Relaxed structures from a DFT study of the etch step *Zr + *OH + HCl(g) → *Zr-Cl + H2O(g) (HCl turning OH into H2O) on hydroxylated monoclinic ZrO2(-111), with 2.3 terminal OH, 2.3 bridging OH and 2.3 H2O per nm²

They can include metastable forms, forms that only their symmetry keeps from distorting, and reference structures, such as a clean host or a free molecule. Many lattices were held, and may come from another functional. Learned potentials proposed many of the starting structures, and made any amorphous part.

A slab (1 Cl, 25 H, 84 O and 36 Zr atoms), relaxed in r2SCAN+rVV10 with the first 54 atoms held:
146
Lattice="11.9703 0 0 -4.9808 11.1149 0 0 0 27.5" pbc="T T F"
H 5.86 0.413 6.001
H 0.212 4.119 6
H 6.529 7.819 6
H 2.756 1.686 6.136
H 9.077 5.382 6.142
H 3.428 9.094 6.138
O 3.111 2.58 6.241
H 2.304 3.185 6.204
O -2.541 6.278 6.242
H 8.622 6.88 6.203
O 3.781 9.988 6.242
H 2.974 10.592 6.203
O 6.649 0.411 6.551
O 0.999 4.117 6.552
O 7.317 7.815 6.551
H 7.423 2.475 6.791
H 1.771 6.178 6.792
H -3.879 9.885 6.791
O 7.936 3.178 7.227
O 2.284 6.882 7.227
O -3.366 10.587 7.227
O 10.723 0.509 7.805
O 5.073 4.215 7.805
O -0.578 7.92 7.805
O 4.259 0.51 7.94
O -1.391 4.214 7.941
O 4.928 7.92 7.941
Zr 9.599 2.321 8.351
Zr 3.822 2.596 8.441
Zr 3.948 6.026 8.35
Zr -1.828 6.301 8.441
Zr -1.702 9.731 8.35
Zr 4.492 10.006 8.441
O 8.315 0.715 8.514
O 2.665 4.42 8.515
O -2.986 8.125 8.513
Zr 6.312 0.16 8.611
O 1.773 2 8.565
Zr 0.662 3.865 8.612
O 8.094 5.705 8.568
Zr 6.982 7.569 8.611
O 2.442 9.41 8.565
Zr 0.514 0.441 8.912
Zr 6.833 4.146 8.912
Zr 1.183 7.851 8.911
O 5.869 2.146 9.228
O 0.219 5.851 9.228
O 6.539 9.556 9.228
O -0.573 2.288 9.497
O 5.747 5.994 9.497
O 0.096 9.698 9.497
O 8.567 3.174 9.825
O 2.917 6.88 9.825
O -2.733 10.584 9.825
O 3.769 2.892 10.494
O -1.88 6.587 10.489
O 4.439 10.288 10.501
O 6.674 0.198 10.88
O 1.024 3.897 10.878
O 7.339 7.62 10.89
O 0.224 0.327 11.047
O 0.889 7.741 11.047
O 6.537 4.041 11.052
Zr 5.522 2.05 11.398
Zr -0.126 5.74 11.394
Zr 6.176 9.452 11.4
O 4.247 0.459 11.65
Zr -0.258 2.339 11.662
O -1.392 4.155 11.676
Zr 6.057 6.058 11.708
O 4.917 7.868 11.683
Zr 0.41 9.752 11.655
O 9.731 1.73 11.815
Zr 8.588 3.552 11.839
O 4.084 5.439 11.849
O -1.575 9.146 11.832
Zr -2.704 10.978 11.835
Zr 2.938 7.254 11.855
Zr 8.466 0.155 12.082
Zr 2.82 3.844 12.084
Zr -2.826 7.547 12.063
O 8.114 5.561 12.428
O 2.452 9.265 12.446
O 1.779 1.856 12.45
O 7.308 2.004 12.606
O 1.664 5.697 12.607
O -3.996 9.408 12.642
O 4.569 3 12.986
O -1.078 6.703 12.967
O 5.27 10.441 12.999
O -0.28 2.617 13.708
O 6.081 6.388 13.744
O 0.391 10.103 13.681
O 8.909 3.601 13.993
O 3.265 7.309 14.04
O -2.423 11.019 13.986
O 8.104 0.061 14.208
O 2.436 3.717 14.233
O -3.169 7.433 14.219
Zr 1.487 1.74 14.611
Zr 7.831 5.431 14.56
Zr 2.148 9.166 14.574
Zr -3.649 9.42 14.787
Zr 7.665 2.018 14.876
O 0.014 5.16 14.927
Zr 2.029 5.713 14.859
O 0.898 7.593 14.894
O 5.66 1.447 14.951
Zr 4.513 3.29 15.034
O 6.579 3.871 14.994
Zr -1.128 6.983 15.01
O 6.344 8.855 15.009
Zr 5.183 10.731 15.039
O 0.277 0.139 15.149
Zr -1.272 3.567 15.177
Zr -0.622 10.99 15.162
Zr 5.003 7.296 15.296
O 4.078 5.308 15.474
O 9.708 1.675 15.551
O -1.644 9.103 15.565
O 3.913 9.172 15.609
O 3.248 1.665 15.682
O -2.369 5.372 15.689
O 0.425 2.771 16.264
O 6.898 6.454 16.251
O 1.042 10.124 16.265
H 0.94 3.471 16.703
H 1.557 10.83 16.703
O 7.319 1.698 16.935
O 1.688 5.553 16.918
H 7.6 7.828 16.855
H 6.653 5.963 17.043
O -3.881 8.699 16.979
H 0.391 6.441 17.244
O -0.425 7.053 17.214
H 6.003 2.588 17.306
O 5.122 3.085 17.27
H -0.05 7.944 17.293
H -2.996 8.488 17.31
O 5.499 10.455 17.348
H 8.115 1.666 17.477
H 2.464 5.735 17.465
H 5.168 9.567 17.602
H 6.432 10.467 17.596
H 5.224 3.92 17.74
Cl 4.591 7.321 17.865

A slab (1 Cl, 23 H, 83 O and 36 Zr atoms), relaxed in r2SCAN+rVV10 with the first 54 atoms held:
143
Lattice="11.9703 0 0 -4.9808 11.1149 0 0 0 27.5" pbc="T T F"
H 5.86 0.413 6.001
H 0.212 4.119 6
H 6.529 7.819 6
H 2.756 1.686 6.136
H 9.077 5.382 6.142
H 3.428 9.094 6.138
O 3.111 2.58 6.241
H 2.304 3.185 6.204
O -2.541 6.278 6.242
H 8.622 6.88 6.203
O 3.781 9.988 6.242
H 2.974 10.592 6.203
O 6.649 0.411 6.551
O 0.999 4.117 6.552
O 7.317 7.815 6.551
H 7.423 2.475 6.791
H 1.771 6.178 6.792
H -3.879 9.885 6.791
O 7.936 3.178 7.227
O 2.284 6.882 7.227
O -3.366 10.587 7.227
O 10.723 0.509 7.805
O 5.073 4.215 7.805
O -0.578 7.92 7.805
O 4.259 0.51 7.94
O -1.391 4.214 7.941
O 4.928 7.92 7.941
Zr 9.599 2.321 8.351
Zr 3.822 2.596 8.441
Zr 3.948 6.026 8.35
Zr -1.828 6.301 8.441
Zr -1.702 9.731 8.35
Zr 4.492 10.006 8.441
O 8.315 0.715 8.514
O 2.665 4.42 8.515
O -2.986 8.125 8.513
Zr 6.312 0.16 8.611
O 1.773 2 8.565
Zr 0.662 3.865 8.612
O 8.094 5.705 8.568
Zr 6.982 7.569 8.611
O 2.442 9.41 8.565
Zr 0.514 0.441 8.912
Zr 6.833 4.146 8.912
Zr 1.183 7.851 8.911
O 5.869 2.146 9.228
O 0.219 5.851 9.228
O 6.539 9.556 9.228
O -0.573 2.288 9.497
O 5.747 5.994 9.497
O 0.096 9.698 9.497
O 8.567 3.174 9.825
O 2.917 6.88 9.825
O -2.733 10.584 9.825
O 3.778 2.916 10.488
O -1.869 6.606 10.483
O 4.446 10.311 10.504
O 6.682 0.199 10.882
O 1.028 3.902 10.875
O 7.342 7.635 10.889
O 0.223 0.333 11.047
O 6.532 4.042 11.056
O 0.888 7.748 11.051
Zr 5.526 2.052 11.393
Zr -0.121 5.741 11.394
Zr 6.169 9.456 11.389
O 4.244 0.453 11.577
O -1.402 4.158 11.632
O 4.906 7.869 11.631
Zr -0.264 2.351 11.664
Zr 6.059 6.068 11.713
Zr 0.407 9.759 11.66
Zr 8.584 3.563 11.841
Zr -2.694 11.005 11.822
O 9.738 1.728 11.851
O 4.101 5.434 11.901
Zr 2.939 7.26 11.861
O -1.569 9.154 11.873
Zr 8.464 0.157 12.097
Zr 2.819 3.842 12.081
Zr -2.817 7.538 12.052
O 1.77 1.873 12.437
O 8.11 5.573 12.41
O 2.446 9.278 12.442
O 7.313 1.997 12.601
O 1.665 5.7 12.599
O -3.994 9.428 12.638
O 4.51 2.886 12.991
O -1.095 6.661 12.969
O 5.266 10.387 13.027
O -0.25 2.705 13.704
O 6.122 6.535 13.732
O 0.407 10.202 13.694
O 8.948 3.629 13.983
O 3.276 7.341 14.033
O -2.376 11.077 13.958
O 8.098 0.08 14.234
O 2.446 3.751 14.243
O -3.152 7.457 14.203
Zr 1.513 1.781 14.598
O 6.513 3.885 14.633
Zr 7.827 5.453 14.56
Zr 2.165 9.175 14.56
Zr -3.638 9.458 14.703
Zr 2.035 5.759 14.849
O 0.865 7.628 14.775
Zr 7.681 2.075 14.851
Zr 4.531 3.333 15.028
O 0.026 5.191 15.009
Zr -1.142 6.999 15.022
O 0.291 0.186 15.075
Zr 5.202 10.754 15.059
O 5.726 1.466 15.19
Zr -1.271 3.591 15.191
Zr -0.626 11.02 15.194
Zr 5.05 7.306 15.335
O 6.459 8.904 15.275
O 4.082 5.359 15.441
O 9.75 1.654 15.501
O -1.768 9.177 15.62
O 3.94 9.17 15.593
O 3.261 1.695 15.698
O -2.372 5.406 15.678
O 6.786 6.249 16.201
O 0.419 2.752 16.283
O 0.979 9.986 16.292
O 7.667 2.745 16.832
H 0.939 3.422 16.753
O 1.778 5.818 16.911
H 1.498 10.515 16.91
H 7.052 6.435 17.104
H 6.221 3.23 17.212
O 5.253 3.538 17.181
H 0.473 6.637 17.211
O -0.397 7.173 17.167
H -0.123 8.101 17.244
H 8.319 2.39 17.443
H 5.267 4.492 17.352
H 2.558 6.012 17.449
O 5.289 10.594 17.397
H 5.153 9.659 17.669
Cl 4.689 7.443 17.92
H 6.059 10.933 17.867

A slab (1 Cl, 23 H, 83 O and 36 Zr atoms), relaxed in r2SCAN+rVV10 with the first 54 atoms held:
143
Lattice="11.9703 0 0 -4.9808 11.1149 0 0 0 27.5" pbc="T T F"
H 5.86 0.413 6.001
H 0.212 4.119 6
H 6.529 7.819 6
H 2.756 1.686 6.136
H 9.077 5.382 6.142
H 3.428 9.094 6.138
O 3.111 2.58 6.241
H 2.304 3.185 6.204
O -2.541 6.278 6.242
H 8.622 6.88 6.203
O 3.781 9.988 6.242
H 2.974 10.592 6.203
O 6.649 0.411 6.551
O 0.999 4.117 6.552
O 7.317 7.815 6.551
H 7.423 2.475 6.791
H 1.771 6.178 6.792
H -3.879 9.885 6.791
O 7.936 3.178 7.227
O 2.284 6.882 7.227
O -3.366 10.587 7.227
O 10.723 0.509 7.805
O 5.073 4.215 7.805
O -0.578 7.92 7.805
O 4.259 0.51 7.94
O -1.391 4.214 7.941
O 4.928 7.92 7.941
Zr 9.599 2.321 8.351
Zr 3.822 2.596 8.441
Zr 3.948 6.026 8.35
Zr -1.828 6.301 8.441
Zr -1.702 9.731 8.35
Zr 4.492 10.006 8.441
O 8.315 0.715 8.514
O 2.665 4.42 8.515
O -2.986 8.125 8.513
Zr 6.312 0.16 8.611
O 1.773 2 8.565
Zr 0.662 3.865 8.612
O 8.094 5.705 8.568
Zr 6.982 7.569 8.611
O 2.442 9.41 8.565
Zr 0.514 0.441 8.912
Zr 6.833 4.146 8.912
Zr 1.183 7.851 8.911
O 5.869 2.146 9.228
O 0.219 5.851 9.228
O 6.539 9.556 9.228
O -0.573 2.288 9.497
O 5.747 5.994 9.497
O 0.096 9.698 9.497
O 8.567 3.174 9.825
O 2.917 6.88 9.825
O -2.733 10.584 9.825
O 3.774 2.909 10.487
O -1.872 6.597 10.486
O 4.445 10.305 10.504
O 6.681 0.195 10.881
O 1.025 3.903 10.874
O 7.342 7.63 10.891
O 0.224 0.33 11.048
O 6.534 4.042 11.055
O 0.889 7.746 11.051
Zr 5.526 2.052 11.394
Zr -0.123 5.74 11.396
Zr 6.168 9.456 11.393
O 4.247 0.456 11.6
O -1.4 4.156 11.649
O 4.909 7.869 11.644
Zr -0.26 2.347 11.66
Zr 6.059 6.066 11.71
Zr 0.408 9.756 11.66
O 9.738 1.725 11.841
Zr 8.585 3.553 11.845
Zr -2.694 10.999 11.823
O 4.096 5.441 11.881
Zr 2.938 7.26 11.862
O -1.573 9.15 11.855
Zr 8.464 0.155 12.095
Zr 2.82 3.849 12.077
Zr -2.816 7.537 12.055
O 1.777 1.872 12.434
O 8.111 5.563 12.419
O 2.449 9.276 12.448
O 7.31 1.995 12.599
O 1.663 5.702 12.601
O -3.993 9.42 12.639
O 4.532 2.938 12.98
O -1.087 6.676 12.974
O 5.267 10.391 13.026
O -0.256 2.682 13.699
O 6.109 6.498 13.737
O 0.391 10.149 13.693
O 8.935 3.602 13.998
O 3.266 7.329 14.038
O -2.376 11.063 13.958
O 8.109 0.079 14.23
O 2.442 3.744 14.235
O -3.158 7.447 14.205
Zr 1.513 1.773 14.594
Zr 7.824 5.448 14.562
Zr 2.16 9.171 14.569
Zr -3.642 9.45 14.708
O 6.542 3.869 14.762
O 0.87 7.623 14.836
Zr 7.669 2.039 14.875
Zr 2.034 5.749 14.856
O 0.283 0.181 15.027
Zr 4.517 3.318 15.024
O 0.017 5.189 14.982
Zr -1.145 6.996 15.029
O 5.681 1.455 15.058
Zr 5.21 10.755 15.063
Zr -1.259 3.586 15.177
Zr -0.629 11.008 15.186
Zr 5.042 7.298 15.34
O 6.453 8.895 15.263
O 4.078 5.347 15.451
O 9.736 1.671 15.568
O -1.766 9.151 15.622
O 3.948 9.168 15.575
O 3.256 1.688 15.699
O -2.383 5.386 15.688
O 6.785 6.252 16.218
O 0.428 2.76 16.266
O 1.016 10.061 16.285
H 0.95 3.427 16.74
H 1.527 10.697 16.806
O 1.746 5.721 16.917
O 7.406 2.086 16.956
H 7.087 6.547 17.08
O 5.204 3.433 17.199
H 0.447 6.554 17.224
O -0.424 7.092 17.193
H 6.083 2.935 17.268
H 5.399 4.37 17.35
H -0.159 8.013 17.331
O 5.487 10.525 17.37
H 8.205 2.166 17.483
H 2.526 5.899 17.461
H 5.164 9.653 17.689
Cl 4.647 7.45 17.909
H 10.236 0.083 18.017

A slab (1 Cl, 23 H, 83 O and 36 Zr atoms), relaxed in r2SCAN+rVV10 with the first 54 atoms held:
143
Lattice="11.9703 0 0 -4.9808 11.1149 0 0 0 27.5" pbc="T T F"
H 5.86 0.413 6.001
H 0.212 4.119 6
H 6.529 7.819 6
H 2.756 1.686 6.136
H 9.077 5.382 6.142
H 3.428 9.094 6.138
O 3.111 2.58 6.241
H 2.304 3.185 6.204
O -2.541 6.278 6.242
H 8.622 6.88 6.203
O 3.781 9.988 6.242
H 2.974 10.592 6.203
O 6.649 0.411 6.551
O 0.999 4.117 6.552
O 7.317 7.815 6.551
H 7.423 2.475 6.791
H 1.771 6.178 6.792
H -3.879 9.885 6.791
O 7.936 3.178 7.227
O 2.284 6.882 7.227
O -3.366 10.587 7.227
O 10.723 0.509 7.805
O 5.073 4.215 7.805
O -0.578 7.92 7.805
O 4.259 0.51 7.94
O -1.391 4.214 7.941
O 4.928 7.92 7.941
Zr 9.599 2.321 8.351
Zr 3.822 2.596 8.441
Zr 3.948 6.026 8.35
Zr -1.828 6.301 8.441
Zr -1.702 9.731 8.35
Zr 4.492 10.006 8.441
O 8.315 0.715 8.514
O 2.665 4.42 8.515
O -2.986 8.125 8.513
Zr 6.312 0.16 8.611
O 1.773 2 8.565
Zr 0.662 3.865 8.612
O 8.094 5.705 8.568
Zr 6.982 7.569 8.611
O 2.442 9.41 8.565
Zr 0.514 0.441 8.912
Zr 6.833 4.146 8.912
Zr 1.183 7.851 8.911
O 5.869 2.146 9.228
O 0.219 5.851 9.228
O 6.539 9.556 9.228
O -0.573 2.288 9.497
O 5.747 5.994 9.497
O 0.096 9.698 9.497
O 8.567 3.174 9.825
O 2.917 6.88 9.825
O -2.733 10.584 9.825
O 3.772 2.896 10.495
O -1.875 6.601 10.497
O 4.441 10.308 10.492
O 6.673 0.199 10.877
O 1.027 3.915 10.884
O 7.344 7.607 10.878
O 0.22 0.334 11.047
O 6.54 4.039 11.05
O 0.893 7.739 11.052
Zr 5.519 2.043 11.401
Zr -0.136 5.749 11.401
Zr 6.185 9.454 11.399
O -1.403 4.163 11.648
O 4.249 0.455 11.658
Zr -0.256 2.348 11.66
Zr 6.064 6.051 11.663
O 4.915 7.867 11.65
Zr 0.413 9.755 11.662
O 9.739 1.736 11.849
Zr 8.589 3.557 11.849
O 4.081 5.443 11.848
Zr 2.939 7.266 11.847
O -1.564 9.141 11.842
Zr -2.713 10.965 11.845
Zr 8.468 0.147 12.08
Zr 2.824 3.849 12.085
Zr -2.833 7.557 12.082
O 1.782 1.86 12.442
O 8.109 5.564 12.448
O 2.455 9.272 12.449
O 7.311 1.997 12.611
O 1.658 5.705 12.647
O -3.991 9.403 12.607
O 4.56 2.994 12.987
O -1.077 6.696 12.997
O 5.23 10.406 12.982
O -0.243 2.728 13.691
O 6.082 6.424 13.687
O 0.421 10.099 13.693
O 8.917 3.614 14.006
O 3.25 7.331 14.004
O -2.392 11.022 13.993
O 8.112 0.043 14.242
O 2.451 3.741 14.248
O -3.182 7.453 14.239
Zr 1.499 1.747 14.586
Zr 7.819 5.459 14.593
Zr 2.167 9.166 14.601
Zr 2.03 5.734 14.847
O 0.238 0.183 14.898
Zr 7.671 2.029 14.869
O 6.565 3.894 14.927
Zr -3.633 9.437 14.86
O 5.665 1.468 14.957
Zr 4.511 3.302 15.04
O 0.039 5.179 15.034
Zr -1.139 7.009 15.04
O 0.923 7.585 14.986
O 6.332 8.883 14.957
Zr 5.181 10.714 15.032
Zr -1.269 3.576 15.176
Zr 5.05 7.291 15.169
Zr -0.609 10.996 15.161
O 9.718 1.68 15.544
O 4.083 5.375 15.466
O -1.582 9.097 15.531
O 3.253 1.676 15.689
O -2.382 5.395 15.693
O 3.932 9.103 15.694
O 0.373 2.658 16.281
O 6.724 6.443 16.269
O 1.057 10.138 16.28
H 7.235 7.15 16.705
H 1.57 10.84 16.722
H 0.898 3.294 16.801
O 7.328 1.772 16.928
O -3.973 9.172 16.92
O 5.178 3.25 17.235
O 5.906 10.748 17.225
H 11.258 0.525 17.311
H 6.024 2.699 17.276
O -0.618 7.199 17.291
H -0.212 8.079 17.324
H 6.703 10.13 17.273
Cl 1.84 5.404 17.431
H 8.113 1.763 17.485
H 5.425 4.151 17.483
H 0.116 6.573 17.514
H -3.188 9.153 17.477

A slab (1 Cl, 23 H, 83 O and 36 Zr atoms), relaxed in r2SCAN+rVV10 with the first 54 atoms held:
143
Lattice="11.9703 0 0 -4.9808 11.1149 0 0 0 27.5" pbc="T T F"
H 5.86 0.413 6.001
H 0.212 4.119 6
H 6.529 7.819 6
H 2.756 1.686 6.136
H 9.077 5.382 6.142
H 3.428 9.094 6.138
O 3.111 2.58 6.241
H 2.304 3.185 6.204
O -2.541 6.278 6.242
H 8.622 6.88 6.203
O 3.781 9.988 6.242
H 2.974 10.592 6.203
O 6.649 0.411 6.551
O 0.999 4.117 6.552
O 7.317 7.815 6.551
H 7.423 2.475 6.791
H 1.771 6.178 6.792
H -3.879 9.885 6.791
O 7.936 3.178 7.227
O 2.284 6.882 7.227
O -3.366 10.587 7.227
O 10.723 0.509 7.805
O 5.073 4.215 7.805
O -0.578 7.92 7.805
O 4.259 0.51 7.94
O -1.391 4.214 7.941
O 4.928 7.92 7.941
Zr 9.599 2.321 8.351
Zr 3.822 2.596 8.441
Zr 3.948 6.026 8.35
Zr -1.828 6.301 8.441
Zr -1.702 9.731 8.35
Zr 4.492 10.006 8.441
O 8.315 0.715 8.514
O 2.665 4.42 8.515
O -2.986 8.125 8.513
Zr 6.312 0.16 8.611
O 1.773 2 8.565
Zr 0.662 3.865 8.612
O 8.094 5.705 8.568
Zr 6.982 7.569 8.611
O 2.442 9.41 8.565
Zr 0.514 0.441 8.912
Zr 6.833 4.146 8.912
Zr 1.183 7.851 8.911
O 5.869 2.146 9.228
O 0.219 5.851 9.228
O 6.539 9.556 9.228
O -0.573 2.288 9.497
O 5.747 5.994 9.497
O 0.096 9.698 9.497
O 8.567 3.174 9.825
O 2.917 6.88 9.825
O -2.733 10.584 9.825
O 3.777 2.909 10.492
O -1.877 6.612 10.495
O 4.443 10.304 10.492
O 6.676 0.2 10.876
O 1.028 3.909 10.876
O 7.343 7.607 10.885
O 6.543 4.046 11.05
O 0.889 7.747 11.048
O 0.221 0.333 11.05
Zr 5.519 2.046 11.399
Zr -0.137 5.75 11.399
Zr 6.19 9.453 11.403
O 4.247 0.461 11.642
O -1.404 4.161 11.631
Zr -0.249 2.347 11.658
Zr 6.063 6.059 11.679
O 4.921 7.86 11.658
Zr 0.411 9.762 11.663
Zr 8.593 3.549 11.834
Zr 2.933 7.268 11.844
O -1.562 9.149 11.85
Zr -2.713 10.97 11.846
O 9.746 1.727 11.856
O 4.095 5.45 11.869
Zr 8.469 0.141 12.077
Zr 2.822 3.858 12.08
Zr -2.829 7.569 12.086
O 1.798 1.865 12.438
O 8.111 5.564 12.44
O 2.447 9.274 12.446
O 7.313 1.998 12.606
O 1.663 5.711 12.61
O -3.987 9.407 12.612
O 4.569 3.001 12.982
O -1.092 6.693 12.989
O 5.208 10.353 12.99
O -0.222 2.757 13.673
O 6.12 6.453 13.749
O 0.422 10.141 13.694
O 8.929 3.619 13.979
O 3.272 7.341 14.002
O -2.375 11.029 14.003
O 8.119 0.056 14.236
O 2.47 3.754 14.236
O -3.19 7.455 14.256
Zr 7.877 5.433 14.548
Zr 1.505 1.755 14.581
Zr 2.159 9.185 14.59
O 0.201 0.212 14.744
Zr 7.671 2.032 14.86
O 6.582 3.903 14.902
Zr 2.026 5.737 14.868
O 0.924 7.606 14.914
Zr -3.614 9.468 14.877
O 5.665 1.477 14.962
Zr 4.517 3.312 15.029
O 0.037 5.179 14.982
Zr -1.124 7.014 15.037
Zr 5.191 10.737 15.037
O 6.369 8.89 15.091
Zr -1.255 3.59 15.159
Zr 5.01 7.328 15.169
Zr -0.61 11.002 15.185
O 9.717 1.703 15.532
O 4.073 5.403 15.522
O -1.552 9.052 15.511
O 3.269 1.706 15.683
O -2.369 5.374 15.68
O 3.922 9.12 15.693
O 0.391 2.695 16.272
O 1.07 10.149 16.281
H 0.916 3.373 16.735
H 1.587 10.859 16.708
O 7.327 1.746 16.919
O 1.705 5.494 16.933
Cl 6.759 6.383 16.859
O -3.683 10.046 16.871
O 5.222 3.318 17.223
O -0.418 7.006 17.238
H 6.861 10.521 17.224
O 5.925 10.933 17.19
H 11.071 0.77 17.264
H 6.018 2.701 17.269
H 0.399 6.411 17.277
H 5.591 4.207 17.357
H -0.081 7.903 17.372
H 8.111 1.747 17.478
H 2.494 5.494 17.484
H -3.111 9.598 17.501

A slab (1 Cl, 23 H, 83 O and 36 Zr atoms), relaxed in r2SCAN+rVV10 with the first 54 atoms held:
143
Lattice="11.9703 0 0 -4.9808 11.1149 0 0 0 27.5" pbc="T T F"
H 5.86 0.413 6.001
H 0.212 4.119 6
H 6.529 7.819 6
H 2.756 1.686 6.136
H 9.077 5.382 6.142
H 3.428 9.094 6.138
O 3.111 2.58 6.241
H 2.304 3.185 6.204
O -2.541 6.278 6.242
H 8.622 6.88 6.203
O 3.781 9.988 6.242
H 2.974 10.592 6.203
O 6.649 0.411 6.551
O 0.999 4.117 6.552
O 7.317 7.815 6.551
H 7.423 2.475 6.791
H 1.771 6.178 6.792
H -3.879 9.885 6.791
O 7.936 3.178 7.227
O 2.284 6.882 7.227
O -3.366 10.587 7.227
O 10.723 0.509 7.805
O 5.073 4.215 7.805
O -0.578 7.92 7.805
O 4.259 0.51 7.94
O -1.391 4.214 7.941
O 4.928 7.92 7.941
Zr 9.599 2.321 8.351
Zr 3.822 2.596 8.441
Zr 3.948 6.026 8.35
Zr -1.828 6.301 8.441
Zr -1.702 9.731 8.35
Zr 4.492 10.006 8.441
O 8.315 0.715 8.514
O 2.665 4.42 8.515
O -2.986 8.125 8.513
Zr 6.312 0.16 8.611
O 1.773 2 8.565
Zr 0.662 3.865 8.612
O 8.094 5.705 8.568
Zr 6.982 7.569 8.611
O 2.442 9.41 8.565
Zr 0.514 0.441 8.912
Zr 6.833 4.146 8.912
Zr 1.183 7.851 8.911
O 5.869 2.146 9.228
O 0.219 5.851 9.228
O 6.539 9.556 9.228
O -0.573 2.288 9.497
O 5.747 5.994 9.497
O 0.096 9.698 9.497
O 8.567 3.174 9.825
O 2.917 6.88 9.825
O -2.733 10.584 9.825
O 3.77 2.901 10.488
O -1.875 6.588 10.487
O 4.443 10.298 10.505
O 6.679 0.193 10.883
O 1.023 3.902 10.874
O 7.341 7.629 10.891
O 0.224 0.329 11.048
O 0.889 7.744 11.05
O 6.534 4.042 11.053
Zr 5.525 2.053 11.394
Zr -0.122 5.739 11.397
Zr 6.171 9.455 11.393
O 4.25 0.458 11.622
Zr -0.259 2.344 11.662
O -1.397 4.156 11.661
Zr 6.058 6.065 11.711
O 4.911 7.87 11.656
Zr 0.408 9.752 11.661
O 9.737 1.723 11.834
Zr 8.586 3.554 11.843
O -1.579 9.15 11.841
Zr -2.694 10.998 11.825
O 4.093 5.442 11.871
Zr 2.939 7.258 11.863
Zr 8.466 0.151 12.09
Zr 2.819 3.848 12.079
Zr -2.815 7.536 12.054
O 1.777 1.869 12.439
O 8.107 5.563 12.42
O 2.447 9.27 12.451
O 7.311 1.996 12.595
O 1.663 5.7 12.605
O -3.996 9.419 12.641
O 4.543 2.97 12.975
O -1.079 6.692 12.972
O 5.278 10.398 13.027
O -0.262 2.656 13.703
O 6.101 6.474 13.744
O 0.371 10.1 13.696
O 8.925 3.605 13.991
O 3.263 7.318 14.045
O -2.395 11.055 13.965
O 8.103 0.064 14.215
O 2.441 3.735 14.234
O -3.159 7.44 14.202
Zr 1.503 1.765 14.606
Zr 7.824 5.441 14.566
Zr 2.155 9.166 14.576
Zr -3.643 9.44 14.711
O 6.554 3.854 14.826
Zr 7.662 2.024 14.861
Zr 2.031 5.738 14.862
O 0.879 7.612 14.889
O 5.654 1.445 14.973
Zr 4.511 3.306 15.022
O 0.01 5.18 14.953
Zr -1.144 6.988 15.03
O 0.285 0.172 15.106
Zr 5.199 10.75 15.064
Zr -1.27 3.579 15.174
Zr -0.628 11.002 15.183
Zr 5.041 7.29 15.346
O 6.447 8.889 15.254
O 9.726 1.677 15.537
O 4.074 5.335 15.471
O -1.771 9.137 15.63
O 3.947 9.165 15.577
O 3.252 1.682 15.703
O -2.382 5.38 15.689
O 6.798 6.268 16.214
O 0.425 2.773 16.27
O 1.038 10.115 16.273
H 0.939 3.47 16.714
H 1.552 10.803 16.732
O 7.346 1.822 16.924
O 1.71 5.61 16.921
H 7.052 6.501 17.11
O 5.207 3.327 17.213
H 0.411 6.474 17.239
O -0.445 7.029 17.213
H 6.046 2.771 17.275
H 5.467 4.243 17.39
H -0.161 7.939 17.38
O 5.273 10.581 17.394
H 8.143 1.77 17.462
H 2.489 5.762 17.473
H 5.108 9.65 17.668
Cl 4.668 7.454 17.911
H 6.041 10.904 17.878
